Relaxed structures: amorphous Co74Mo13Sc13

A learned potential made each cell by melting and quenching, and DFT then relaxed it at 0 K.

A cell of the glass, with its volume free (Co73Mo13Sc13), relaxed in r2SCAN:
99
Lattice="10.86 0 0 0 10.86 0 0 0 10.86" pbc="T T T"
Sc 5.793 9.907 0.138
Co 9.261 6.952 0.205
Co 5.581 5.586 0.266
Sc 3.272 3.343 0.383
Sc 2.588 8.488 0.535
Mo 0.775 5.766 0.625
Co 3.262 5.981 0.724
Co 5.255 1.435 0.924
Co 0.987 1.614 0.984
Co 9.262 4.672 1.123
Co 10.811 8.519 1.121
Co 9.86 10.76 1.18
Co 5.249 7.615 1.368
Co 9.292 2.239 1.453
Sc 6.779 3.386 1.652
Mo 8.185 8.804 1.72
Co 7.616 0.532 1.837
Co 7.286 6.223 1.878
Co 1.448 10.427 1.865
Co 3.266 1.182 2.036
Co 0.257 3.742 2.332
Co 3.943 9.859 2.26
Co 5.022 5.316 2.513
Co 1.278 6.938 2.731
Co 2.475 4.937 2.838
Mo 9.638 6.601 2.752
Co 4.314 3.075 3.038
Co 3.658 7.183 3.009
Co 5.97 8.868 3.129
Co 2 2.571 3.295
Sc 10.712 1.033 3.417
Co 8.927 4.037 3.417
Co 1.919 8.929 3.468
Mo 10.277 9.069 3.455
Sc 5.567 0.646 3.672
Co 8.183 1.874 3.8
Co 8.146 10.37 3.951
Co 2.674 0.244 4.145
Co 0.3 5.258 4.128
Co 6.895 5.292 4.125
Mo 7.952 7.667 4.267
Co 6.13 3.116 4.482
Co 3.994 8.951 4.511
Co 4.038 5.034 4.656
Co 5.368 7.01 4.708
Co 2.263 6.671 5.044
Co 10.471 3.207 5.077
Co 1.911 4.037 5.116
Co 10.774 7.329 5.218
Mo 3.709 2.398 5.539
Co 1.321 1.506 5.618
Mo 8.98 5.519 5.595
Co 7.602 0.863 5.938
Co 9.87 1.08 5.869
Co 8.082 3.185 5.865
Sc 6.228 9.451 5.958
Sc 1.448 9.563 5.998
Co 3.862 10.502 6.128
Sc 9.164 9.377 6.315
Co 6.956 6.922 6.497
Co 0.42 5.264 6.639
Sc 5.683 4.522 6.662
Co 2.917 5.108 6.933
Mo 5.459 1.473 6.97
Sc 4.043 7.57 7.022
Co 1.704 3.04 7.263
Co 1.033 7.319 7.36
Co 0.515 0.595 7.781
Sc 10.111 3.026 7.854
Mo 2.979 0.888 8.006
Co 7.555 2.293 8.039
Co 8.022 4.682 7.997
Co 9.072 0.412 8.177
Sc 9.075 7.103 8.178
Co 3.76 3.148 8.345
Co 10.727 9.369 8.365
Co 4.66 9.913 8.414
Co 6.91 10.763 8.408
Co 6.651 8.523 8.493
Co 6.356 6.226 8.7
Co 2.34 9.336 8.67
Mo 1.512 4.758 9.131
Mo 4.13 5.362 9.172
Co 2.394 7.063 9.188
Co 5.084 1.264 9.487
Co 1.499 2.078 9.534
Mo 6.011 3.552 9.509
Co 9.956 5.175 9.488
Co 0.299 7.689 9.799
Co 4.696 7.705 9.811
Co 10.053 1.233 10.096
Co 8.591 3.196 10.14
Mo 8.864 9.508 10.064
Co 0.851 10.42 10.29
Co 7.513 1.187 10.439
Co 7.732 5.308 10.382
Co 7.047 7.576 10.572
Co 3.09 0.394 10.673
Co 0.028 3.407 10.773

A cell of the glass, with its volume free (Co75Mo13Sc13), relaxed in r2SCAN:
101
Lattice="10.9037 0 0 0 10.9037 0 0 0 10.9037" pbc="T T T"
Co 8.859 5.24 0.092
Co 6.846 6.494 0.107
Co 10.744 9.35 0.259
Sc 6.682 10.18 0.342
Co 10.89 3.892 0.396
Co 8.61 8.265 0.624
Co 8.662 2.633 0.699
Co 2.483 4.377 0.736
Co 4.419 0.663 0.814
Co 4.55 3.185 0.821
Co 2.963 6.85 1
Co 6.472 1.852 1.1
Co 4.039 9.185 1.215
Co 9.077 0.001 1.268
Co 2.09 2.007 1.287
Sc 0.165 6.464 1.299
Co 7.122 4.113 1.664
Co 6.095 8.103 1.782
Co 1.694 8.674 1.872
Co 0.529 10.874 1.958
Co 10.4 2.004 2.23
Co 9.44 4.187 2.272
Sc 5.061 5.701 2.251
Co 10.203 8.871 2.458
Co 2.834 10.7 2.455
Co 0.895 3.896 2.612
Sc 8.143 6.553 2.612
Co 7.886 9.526 2.762
Co 4.395 1.484 2.903
Co 3.16 3.554 2.909
Co 2.228 5.822 3.068
Co 5.523 10.274 3.112
Mo 7.691 1.308 3.223
Co 5.58 3.344 3.324
Co 1.65 1.525 3.587
Sc 3.67 8.159 3.73
Co 9.882 0.088 3.87
Co 10.512 5.543 3.878
Co 0.828 7.489 3.969
Co 1.248 9.831 4.019
Co 6.446 7.995 4.141
Sc 7.86 3.986 4.386
Co 3.893 5.088 4.594
Sc 10.501 2.877 4.723
Co 3.451 10.854 4.681
Sc 9.326 8.316 4.753
Co 6.031 5.81 4.887
Co 7.451 10.083 5.002
Mo 5.866 1.119 5.15
Mo 3.48 2.489 5.202
Co 1.68 4.297 5.155
Co 5.23 9.526 5.646
Co 5.714 3.471 5.677
Co 8.321 6.112 5.717
Mo 8.392 1.433 5.775
Co 2.293 6.545 5.772
Co 0.61 8.673 6.014
Sc 0.919 0.5 6.11
Co 4.58 7.172 6.152
Co 2.901 8.916 6.232
Mo 10.607 5.683 6.305
Mo 6.99 7.817 6.685
Co 9.407 10.173 6.667
Co 4.172 4.886 6.886
Co 8.854 3.897 7.091
Co 6.702 4.926 7.059
Sc 3.925 0.415 7.305
Co 2.501 2.81 7.354
Co 0.14 3.095 7.395
Co 1.762 4.955 7.585
Mo 9.314 7.911 7.638
Co 7.184 2.39 7.722
Co 4.894 2.76 7.787
Sc 7.004 10.554 7.845
Co 4.974 8.758 7.944
Co 9.573 1.238 8.023
Mo 0.919 7.364 7.993
Mo 3.354 6.852 8.443
Co 1.433 1.022 8.484
Co 5.784 6.346 8.543
Co 2.652 9.419 8.543
Co 8.215 5.863 8.66
Mo 0.209 9.824 8.677
Co 10.496 5.206 8.927
Co 3.559 4.204 9.119
Co 9.217 3.307 9.364
Co 7.36 8.089 9.36
Co 1.248 3.416 9.469
Co 5.664 1.464 9.681
Co 8.914 9.945 9.663
Co 4.604 10.288 9.68
Co 7.975 1.267 9.886
Mo 3.165 1.879 9.888
Sc 6.595 3.967 9.863
Co 10.043 7.365 9.922
Co 1.616 5.756 9.999
Mo 4.773 7.884 10.314
Co 1.711 8.07 10.354
Sc 10.763 1.298 10.505
Co 4.5 5.483 10.673
Mo 2.231 10.484 10.771

A cell of the glass, with its volume free (Co73Mo13Sc13), relaxed in r2SCAN:
99
Lattice="10.8415 0 0 0 10.8415 0 0 0 10.8415" pbc="T T T"
Co 3.583 5.131 0.041
Co 10.6 9.256 0.009
Co 1.435 6.175 0.15
Co 10.067 6.958 0.246
Co 5.268 1.759 0.416
Mo 9.958 4.448 0.415
Co 2.591 1.322 0.683
Sc 10.221 1.15 0.789
Co 8.107 2.877 1.029
Co 1.507 3.795 0.991
Co 3.668 7.352 0.985
Co 4.32 10.152 1.138
Mo 7.536 5.606 1.157
Co 1.22 7.878 1.768
Sc 7.052 0.253 1.949
Co 3.611 3.407 1.894
Co 5.01 5.54 1.884
Co 1.409 10.326 1.863
Sc 5.885 8.174 2.113
Co 9.955 8.928 2.245
Co 2.63 5.742 2.301
Co 4.288 1.153 2.513
Co 10.543 3.093 2.452
Sc 6.119 3.19 2.637
Co 1.752 1.859 2.728
Co 8.352 7.297 2.736
Sc 10.641 5.934 2.763
Co 3.149 8.731 2.828
Co 8.573 4.315 2.931
Co 8.483 1.927 3.181
Co 6.602 5.694 3.589
Sc 10.61 0.473 3.872
Co 8.285 9.686 3.85
Mo 1.589 3.987 3.959
Co 0.901 8.871 3.989
Mo 2.797 0.002 4.129
Co 4.484 7.296 4.125
Mo 4.206 4.844 4.178
Co 5.042 9.725 4.222
Co 3.634 2.49 4.401
Co 5.719 1.196 4.473
Mo 2.06 6.565 4.645
Co 9.815 7.649 4.558
Co 8.615 5.615 4.831
Mo 9.929 3.315 4.962
Co 7.338 3.35 5.111
Co 8.274 0.999 5.21
Sc 6.931 7.8 5.157
Co 1.632 1.973 5.531
Co 2.953 8.704 5.461
Co 0.069 5.571 5.739
Co 6.305 5.256 5.941
Co 6.673 10.297 5.89
Co 1.274 10.33 6.029
Mo 9.343 9.485 6.106
Co 4.866 3.361 6.258
Co 2.525 4.461 6.322
Co 4.29 6.289 6.27
Mo 3.848 0.664 6.383
Co 10.387 0.988 6.49
Mo 0.55 8.061 6.584
Co 6.492 1.704 6.696
Co 8.859 7.039 6.844
Co 8.687 4.748 6.968
Co 8.67 2.466 7.101
Mo 0.358 3.283 7.236
Sc 4.73 8.782 7.192
Co 2.269 6.563 7.337
Co 8.369 0.223 7.623
Co 1.563 0.944 7.822
Co 2.926 2.752 7.806
Co 6.809 3.882 7.951
Co 7.425 8.892 7.964
Co 2.318 9.353 8.028
Sc 6.416 6.503 8.19
Co 6.08 10.805 8.217
Co 4.331 4.822 8.296
Co 10.794 10.018 8.259
Co 5.12 2.335 8.492
Sc 10.604 5.758 8.484
Co 10.155 1.389 8.834
Co 9.515 8.169 8.777
Co 2.069 4.755 9.072
Co 9.253 3.512 9.157
Co 3.416 6.984 9.291
Co 0.999 7.748 9.261
Sc 3.789 0.353 9.355
Sc 7.477 1.736 9.639
Co 8.225 5.56 9.641
Co 1.131 2.654 9.697
Co 8.829 10.346 9.768
Co 4.921 8.674 9.918
Co 1.224 0.209 10.016
Co 3.512 2.997 10.132
Mo 5.992 4.072 10.395
Co 6.315 10.329 10.457
Co 5.539 6.486 10.582
Sc 7.829 8.198 10.755
Mo 2.409 9.056 10.75

A cell of the glass, with its volume free (Co75Mo13Sc13), relaxed in r2SCAN:
101
Lattice="10.9064 0 0 0 10.9064 0 0 0 10.9064" pbc="T T T"
Co 3.829 6.176 0.006
Co 0.112 0.908 0.116
Mo 6.686 2.993 0.156
Co 3.217 10.488 0.174
Co 6.151 5.469 0.362
Sc 9.354 5.106 0.516
Co 7.336 9.304 0.461
Co 4.397 3.893 0.883
Co 0.289 7.666 1.045
Co 2.574 7.92 1.126
Sc 2.539 2.033 1.185
Co 9.874 9.794 1.219
Co 1.27 10.101 1.226
Mo 8.473 0.892 1.289
Co 4.854 8.656 1.299
Sc 5.47 0.49 1.376
Co 10.537 2.817 1.364
Sc 1.622 5.117 1.53
Co 8.855 7.814 1.688
Co 6.556 7.17 2.011
Co 8.111 3.162 2.204
Co 4.287 6.293 2.259
Co 6.037 4.618 2.551
Co 8.151 5.587 2.77
Co 10.41 6.396 2.86
Sc 0.242 0.804 2.975
Co 5.62 2.444 3.008
Sc 3.156 9.844 2.978
Co 3.643 4.007 3.095
Co 1.493 3.209 3.153
Co 1.874 7.092 3.218
Co 0.188 8.869 3.179
Mo 6.757 9.384 3.202
Co 10.058 3.933 3.338
Co 7.28 0.981 3.488
Co 9.098 10.215 3.497
Co 4.595 8.058 3.896
Co 8.611 7.863 4.033
Sc 3.319 1.61 4.303
Co 9.149 1.911 4.268
Co 7.496 3.686 4.465
Co 3.428 5.911 4.497
Co 0.843 5.053 4.591
Co 5.512 10.905 4.672
Sc 6.384 6.274 4.772
Co 5.122 3.778 4.879
Co 9.179 5.515 4.868
Co 1.463 10.717 4.913
Co 0.45 2.623 5.038
Co 10.835 7.136 5.008
Mo 1.977 8.41 5.279
Co 10.335 9.331 5.424
Co 2.653 3.777 5.496
Co 8.004 10.423 5.648
Co 6.839 1.716 5.821
Co 6.216 8.76 5.859
Mo 10.373 0.72 6.098
Mo 3.738 10.088 6.145
Co 4.277 7.43 6.251
Mo 8.491 7.847 6.524
Mo 2.044 6.041 6.612
Co 1.978 1.442 6.66
Co 4.469 5.108 6.655
Sc 8.913 3.035 6.778
Co 6.449 4.029 6.87
Co 8.213 5.409 6.933
Co 10.499 5.716 6.881
Sc 4.428 2.188 7.096
Co 1.212 10.164 7.247
Mo 0.692 3.534 7.301
Co 0.265 7.928 7.35
Mo 6.062 10.759 7.494
Co 2.569 8.316 7.827
Co 8.345 0.629 7.888
Mo 6.389 6.666 7.915
Co 9.701 9.625 7.863
Co 2.829 3.996 7.969
Co 5 8.638 8.114
Co 6.762 2.344 8.422
Co 10.636 1.198 8.476
Co 3.563 10.564 8.543
Co 3.802 6.406 8.579
Co 9.114 6.802 8.665
Co 9.906 4.52 8.794
Co 7.468 9.014 8.862
Sc 2.129 1.576 9.23
Mo 5.174 4.331 9.22
Co 7.619 4.631 9.185
Sc 1.08 6.277 9.455
Sc 0.953 9.545 9.722
Co 4.812 1.528 9.813
Co 7.057 0.536 9.968
Mo 8.981 2.384 9.966
Co 3.437 8.426 9.953
Co 9.232 10.611 9.967
Co 5.334 9.974 10.068
Co 0.529 3.446 10.199
Co 2.764 4.124 10.177
Co 5.593 7.573 10.157
Co 9.643 8.271 10.253
Co 7.711 6.972 10.558
